Relaxed structures: I-42d ZnGeAs2(100) on Cmcm Sr3Sn2O7(100)

1 cell of ZnGeAs2(100) on 2 of Sr3Sn2O7(100), with [010] along [010]; the film is strained by +2.4% and +2.3% in the plane and −2.3% along its normal. The learned potential PET-MAD placed the film on the substrate, for up to three pairs of terminations. DFT then relaxed up to 6 Å on each side of the interface, with the rest of the substrate held and the rest of the film rigid, and the same atoms of each slab alone.

The interface (32 As, 16 Ge, 56 O, 16 Sn, 24 Sr and 16 Zn atoms), relaxed in r2SCAN+rVV10:
160
Lattice="0 5.7909 0 -11.4182 0 0 0 0 56" pbc="T T F"
O -9.98 1.78 7.612
O -4.271 1.78 7.612
O -7.148 4.007 7.612
O -1.439 4.007 7.612
Sr -7.147 1.554 7.832
Sr -1.438 1.554 7.832
Sr -9.988 4.234 7.833
Sr -4.279 4.234 7.833
O -5.717 0.005 9.356
O -0.008 0.005 9.356
O -8.573 5.782 9.37
O -2.864 5.782 9.37
Sn -9.992 1.437 9.61
Sn -4.283 1.437 9.61
Sn -7.136 4.35 9.611
Sn -1.427 4.35 9.611
O -11.413 2.9 9.92
O -8.558 2.887 9.928
O -5.704 2.9 9.92
O -2.849 2.887 9.928
O -9.997 1.052 11.63
O -4.288 1.052 11.63
Sr -7.137 1.466 11.641
Sr -1.428 1.466 11.641
Sr -9.987 4.325 11.639
Sr -4.278 4.325 11.639
O -7.136 4.738 11.63
O -1.427 4.738 11.63
O -8.564 2.896 13.351
O -5.709 2.896 13.351
O -2.854 2.896 13.351
O 0 2.896 13.351
Sn -9.991 1.442 13.646
Sn -4.282 1.442 13.646
Sn -7.136 4.349 13.646
Sn -1.427 4.349 13.646
O -8.564 0 13.888
O -5.709 0 13.888
O -2.854 0 13.888
O 0 0 13.888
Sr -7.136 1.51 15.461
Sr -1.427 1.51 15.461
Sr -9.991 4.281 15.461
Sr -4.282 4.281 15.461
O -9.991 1.758 15.673
O -4.282 1.758 15.673
O -7.136 4.033 15.673
O -1.427 4.033 15.673
O -7.136 1.137 17.845
O -1.427 1.137 17.845
O -9.991 4.654 17.845
O -4.282 4.654 17.845
Sr -9.991 1.386 18.056
Sr -4.282 1.386 18.056
Sr -7.136 4.405 18.056
Sr -1.427 4.405 18.056
O -8.564 2.896 19.629
O -5.709 2.896 19.629
O -2.854 2.896 19.629
O 0 2.896 19.629
Sn -7.136 1.453 19.871
Sn -1.427 1.453 19.871
Sn -9.991 4.338 19.871
Sn -4.282 4.338 19.871
O -8.564 0 20.167
O -5.709 0 20.167
O -2.854 0 20.167
O 0 0 20.167
Sr -10.064 1.445 21.879
Sr -4.346 1.442 21.87
O -7.003 1.827 21.905
O -1.391 1.831 21.904
O -9.957 3.949 21.868
O -4.229 3.953 21.887
Sr -7.199 4.367 21.9
Sr -1.473 4.354 21.888
O -8.74 0.21 23.564
O -3.076 0.22 23.632
O -0.147 5.594 23.617
O -5.869 5.573 23.705
Sn -7.096 1.478 23.923
Sn -1.386 1.455 23.913
Sn -9.937 4.36 23.874
Sn -4.241 4.356 23.889
O -11.171 2.716 24.149
O -8.289 3.173 24.069
O -5.435 2.727 24.246
O -2.609 3.167 24.2
O -1.52 1.046 25.839
Sr -9.787 1.473 25.827
Sr -1.153 4.433 25.835
Sr -7.056 4.489 25.825
O -7.337 1.126 25.851
Sr -3.969 1.521 25.864
O -9.948 4.615 25.942
O -4.309 4.705 26.087
Ge -4.13 4.582 27.91
Zn -9.759 4.692 27.946
As -2.458 3.106 28.507
As -11.218 0.664 28.635
As -5.658 0.443 28.666
As -8.097 3.14 28.77
Zn -1.081 4.748 29.997
Ge -9.68 1.757 30.141
Zn -4.003 1.854 30.091
Ge -6.894 4.743 30.214
As -2.542 0.379 31.425
As -11.12 3.273 31.444
As -5.396 3.305 31.504
As -8.271 0.398 31.604
Ge -1.129 1.843 32.841
Zn -6.811 1.863 32.888
Zn -9.735 4.702 32.872
Ge -3.962 4.753 32.862
As -11.11 0.401 34.247
As -5.417 0.386 34.246
As -8.263 3.292 34.239
As -2.555 3.292 34.253
Ge -9.689 1.845 35.629
Zn -3.987 1.841 35.624
Ge -6.839 4.734 35.633
Zn -1.123 4.742 35.627
As -8.264 0.396 37.017
As -2.554 0.396 37.003
As -11.126 3.281 37.01
As -5.401 3.297 37.01
Zn -6.832 1.846 38.39
Ge -1.13 1.839 38.396
Zn -9.696 4.736 38.387
Ge -3.98 4.74 38.393
As -11.11 0.401 39.774
As -5.417 0.386 39.773
As -8.263 3.292 39.766
As -2.555 3.292 39.78
Ge -9.689 1.845 41.157
Zn -3.987 1.841 41.151
Ge -6.839 4.734 41.16
Zn -1.123 4.742 41.154
As -8.264 0.396 42.544
As -2.554 0.396 42.53
As -11.126 3.281 42.537
As -5.401 3.297 42.538
Zn -6.832 1.846 43.918
Ge -1.13 1.839 43.923
Zn -9.696 4.736 43.914
Ge -3.98 4.74 43.92
As -8.238 3.311 45.235
As -11.111 0.416 45.296
As -5.407 0.387 45.302
As -2.557 3.29 45.33
Ge -9.598 1.839 46.637
Ge -6.807 4.684 46.703
Zn -1.121 4.74 46.723
Zn -4.103 1.921 46.766
Ge -1.196 1.549 48.033
As -8.443 0.181 48.084
As -11.022 3.231 48.144
As -5.281 3.547 48.239
As -2.861 0.109 48.257
Zn -6.833 1.847 48.394

The strained slab of I-42d ZnGeAs2(100) alone (32 As, 16 Ge and 16 Zn atoms), relaxed in r2SCAN+rVV10:
64
Lattice="0 5.7909 0 -11.4182 0 0 0 0 34.56" pbc="T T F"
Ge -4.635 4.174 6.569
Zn -9.664 4.748 7.978
As -11.204 0.678 8.088
As -8.052 3.065 8.272
As -3.172 3.953 8.438
As -4.964 5.697 8.495
Zn -0.976 4.955 9.646
Ge -9.675 1.764 9.665
Zn -3.972 1.953 9.767
Ge -6.836 4.617 9.778
As -11.129 3.273 11.021
As -8.248 0.354 11.114
As -2.504 0.458 11.085
As -5.445 3.244 11.224
Zn -6.886 1.78 12.539
Ge -1.096 1.878 12.495
Zn -9.718 4.707 12.454
Ge -3.958 4.758 12.482
As -11.098 0.41 13.874
As -5.405 0.394 13.873
As -8.251 3.3 13.867
As -2.542 3.3 13.88
Zn -3.974 1.849 15.251
Ge -9.677 1.853 15.257
Ge -6.827 4.743 15.26
Zn -1.111 4.75 15.254
As -8.252 0.405 16.644
As -2.542 0.405 16.63
As -11.114 3.289 16.637
As -5.389 3.305 16.638
Ge -1.117 1.847 18.023
Zn -6.82 1.854 18.018
Zn -9.684 4.745 18.015
Ge -3.968 4.749 18.02
As -11.098 0.41 19.401
As -5.405 0.394 19.401
As -8.251 3.3 19.394
As -2.542 3.3 19.407
Zn -3.974 1.849 20.778
Ge -9.677 1.853 20.784
Ge -6.827 4.743 20.787
Zn -1.111 4.75 20.781
As -8.252 0.405 22.171
As -2.542 0.405 22.157
As -11.114 3.289 22.164
As -5.389 3.305 22.165
Zn -6.82 1.854 23.545
Zn -9.684 4.745 23.542
Ge -3.968 4.749 23.547
Ge -1.117 1.847 23.551
As -11.099 0.424 24.923
As -5.394 0.395 24.929
As -8.226 3.319 24.862
As -2.545 3.299 24.957
Ge -9.586 1.847 26.265
Ge -6.795 4.693 26.33
Zn -4.09 1.929 26.393
Zn -1.109 4.749 26.351
As -8.431 0.19 27.712
Ge -1.184 1.557 27.661
As -11.01 3.24 27.772
As -2.849 0.117 27.885
As -5.269 3.555 27.866
Zn -6.821 1.855 28.021

The interface (32 As, 16 Ge, 56 O, 16 Sn, 24 Sr and 16 Zn atoms), relaxed in r2SCAN+rVV10:
160
Lattice="0 5.7909 0 -11.4182 0 0 0 0 56" pbc="T T F"
O -9.98 1.78 7.173
O -4.271 1.78 7.173
O -7.148 4.007 7.173
O -1.439 4.007 7.173
Sr -7.147 1.554 7.393
Sr -1.438 1.554 7.393
Sr -9.988 4.234 7.395
Sr -4.279 4.234 7.395
O -5.717 0.005 8.917
O -0.008 0.005 8.917
O -8.573 5.782 8.931
O -2.864 5.782 8.931
Sn -9.992 1.437 9.171
Sn -4.283 1.437 9.171
Sn -7.136 4.35 9.172
Sn -1.427 4.35 9.172
O -11.413 2.9 9.482
O -8.558 2.887 9.489
O -5.704 2.9 9.482
O -2.849 2.887 9.489
O -9.997 1.052 11.191
O -4.288 1.052 11.191
Sr -7.137 1.466 11.202
Sr -1.428 1.466 11.202
Sr -9.987 4.325 11.2
Sr -4.278 4.325 11.2
O -7.136 4.738 11.191
O -1.427 4.738 11.191
O -8.564 2.896 12.912
O -5.709 2.896 12.912
O -2.854 2.896 12.912
O 0 2.896 12.912
Sn -9.991 1.442 13.207
Sn -4.282 1.442 13.207
Sn -7.136 4.349 13.207
Sn -1.427 4.349 13.207
O -8.564 0 13.45
O -5.709 0 13.45
O -2.854 0 13.45
O 0 0 13.45
Sr -7.136 1.51 15.023
Sr -1.427 1.51 15.023
Sr -9.991 4.281 15.023
Sr -4.282 4.281 15.023
O -9.991 1.758 15.234
O -4.282 1.758 15.234
O -7.136 4.033 15.234
O -1.427 4.033 15.234
O -7.136 1.137 17.406
O -1.427 1.137 17.406
O -9.991 4.654 17.406
O -4.282 4.654 17.406
Sr -9.991 1.386 17.617
Sr -4.282 1.386 17.617
Sr -7.136 4.405 17.617
Sr -1.427 4.405 17.617
O -8.564 2.896 19.19
O -5.709 2.896 19.19
O -2.854 2.896 19.19
O 0 2.896 19.19
Sn -7.136 1.453 19.432
Sn -1.427 1.453 19.432
Sn -9.991 4.338 19.432
Sn -4.282 4.338 19.432
O -8.564 0 19.728
O -5.709 0 19.728
O -2.854 0 19.728
O 0 0 19.728
O -1.524 1.837 21.423
O -10.001 3.965 21.444
Sr -7.096 4.338 21.442
Sr -1.351 4.356 21.429
Sr -9.905 1.44 21.457
Sr -4.251 1.431 21.462
O -7.113 1.805 21.501
O -4.419 3.986 21.49
O -11.251 0.208 23.182
O -8.366 5.569 23.206
O -2.647 5.578 23.216
O -5.487 0.248 23.411
Sn -1.447 1.475 23.41
Sn -7.184 1.433 23.547
Sn -10.019 4.336 23.454
Sn -4.295 4.345 23.506
O -0.261 3.126 23.589
O -3.112 2.642 23.69
O -8.812 2.664 23.709
O -5.947 3.116 23.948
Sr -1.343 4.506 25.32
Sr -4.496 1.568 25.415
O -1.134 1.117 25.459
Sr -10.051 1.341 25.453
Sr -7.549 4.305 25.545
O -10.033 4.62 25.456
O -3.86 4.639 25.529
O -7.424 1.056 25.613
As -1.707 2.057 27.013
As -4.653 4.874 27.213
Zn -7.281 1.101 27.637
Ge -5.635 2.854 28.228
Ge -2.7 0.27 28.303
Zn -11.28 2.928 28.346
As -9.411 1.659 29.144
As -6.937 4.703 29.252
As -1.113 4.638 29.503
As -4.015 1.754 29.711
Ge -11.049 0.36 30.734
Ge -8.311 3.262 30.696
Zn -5.57 0.255 30.844
Zn -2.525 3.224 30.948
As -1.138 1.679 32.204
As -6.95 1.796 32.161
As -9.746 4.617 32.152
As -4.073 4.643 32.19
Zn -8.331 0.291 33.565
Ge -2.628 0.284 33.571
Zn -11.194 3.181 33.562
Ge -5.478 3.185 33.568
As -9.762 1.737 34.941
As -6.915 4.621 34.948
As -1.19 4.637 34.949
As -4.053 1.736 34.955
Ge -11.187 0.29 36.331
Zn -5.485 0.286 36.326
Ge -8.337 3.179 36.334
Zn -2.622 3.186 36.329
As -6.899 1.742 37.712
As -1.206 1.726 37.711
As -9.762 4.632 37.718
As -4.053 4.632 37.705
Zn -8.331 0.291 39.092
Ge -2.628 0.284 39.098
Zn -11.194 3.181 39.089
Ge -5.478 3.185 39.095
As -9.762 1.737 40.468
As -4.053 1.736 40.482
As -6.915 4.621 40.475
As -1.19 4.637 40.476
Ge -11.187 0.29 41.858
Zn -5.485 0.286 41.853
Ge -8.337 3.179 41.862
Zn -2.622 3.186 41.856
As -6.899 1.742 43.239
As -1.206 1.726 43.239
As -9.762 4.632 43.246
As -4.053 4.632 43.232
Zn -11.253 3.269 44.531
Zn -8.27 0.24 44.636
Ge -5.42 3.158 44.641
Ge -2.647 0.225 44.68
As -9.763 1.866 45.735
As -6.882 4.492 46.05
As -1.084 4.712 46.077
As -4.025 1.708 46.15
Zn -1.746 2.516 47.015
Zn -6.063 0.643 47.203
Ge -11.291 0.766 47.272
Ge -8.582 3.264 47.365
As -9.536 5.379 48.734
As -7.752 1.364 48.825

The strained slab of I-42d ZnGeAs2(100) alone (32 As, 16 Ge and 16 Zn atoms), relaxed in r2SCAN+rVV10:
64
Lattice="0 5.7909 0 -11.4182 0 0 0 0 35.84" pbc="T T F"
As -1.955 2.17 6.822
As -3.723 3.965 6.927
Ge -2.768 0.284 8.294
Ge -5.499 2.794 8.373
Zn -0.263 2.893 8.419
Zn -7.366 1.031 8.606
As -9.636 1.854 9.443
As -6.704 4.643 9.555
As -1.082 4.831 9.593
As -3.986 1.67 9.91
Ge -8.294 3.363 10.923
Ge -11.015 0.395 10.959
Zn -2.462 3.268 10.984
Zn -5.476 0.266 11.156
As -1.054 1.796 12.374
As -6.892 1.879 12.368
As -9.672 4.73 12.386
As -3.936 4.661 12.401
Zn -8.227 0.358 13.765
Ge -2.525 0.351 13.771
Zn -11.091 3.248 13.762
Ge -5.375 3.252 13.767
As -9.658 1.803 15.141
As -6.812 4.688 15.148
As -1.087 4.704 15.149
As -3.95 1.803 15.155
Ge -11.084 0.357 16.531
Zn -5.382 0.353 16.525
Ge -8.234 3.246 16.534
Zn -2.518 3.253 16.529
As -6.796 1.808 17.912
As -1.103 1.793 17.911
As -9.659 4.699 17.918
As -3.949 4.699 17.905
Zn -8.227 0.358 19.292
Ge -2.525 0.351 19.298
Zn -11.091 3.248 19.289
Ge -5.375 3.252 19.295
As -9.658 1.803 20.668
As -3.95 1.803 20.682
As -6.812 4.688 20.675
As -1.087 4.704 20.676
Ge -11.084 0.357 22.058
Zn -5.382 0.353 22.053
Ge -8.234 3.246 22.061
Zn -2.518 3.253 22.056
As -6.796 1.808 23.439
As -1.103 1.793 23.438
As -9.659 4.699 23.445
As -3.949 4.699 23.432
Zn -11.149 3.335 24.73
Zn -8.167 0.307 24.836
Ge -5.317 3.225 24.841
Ge -2.544 0.291 24.88
As -9.659 1.933 25.934
As -6.778 4.559 26.25
As -0.981 4.779 26.277
As -3.921 1.774 26.35
Zn -1.643 2.583 27.215
Zn -5.96 0.71 27.403
Ge -11.188 0.832 27.472
Ge -8.479 3.331 27.565
As -9.432 5.445 28.934
As -7.648 1.431 29.025
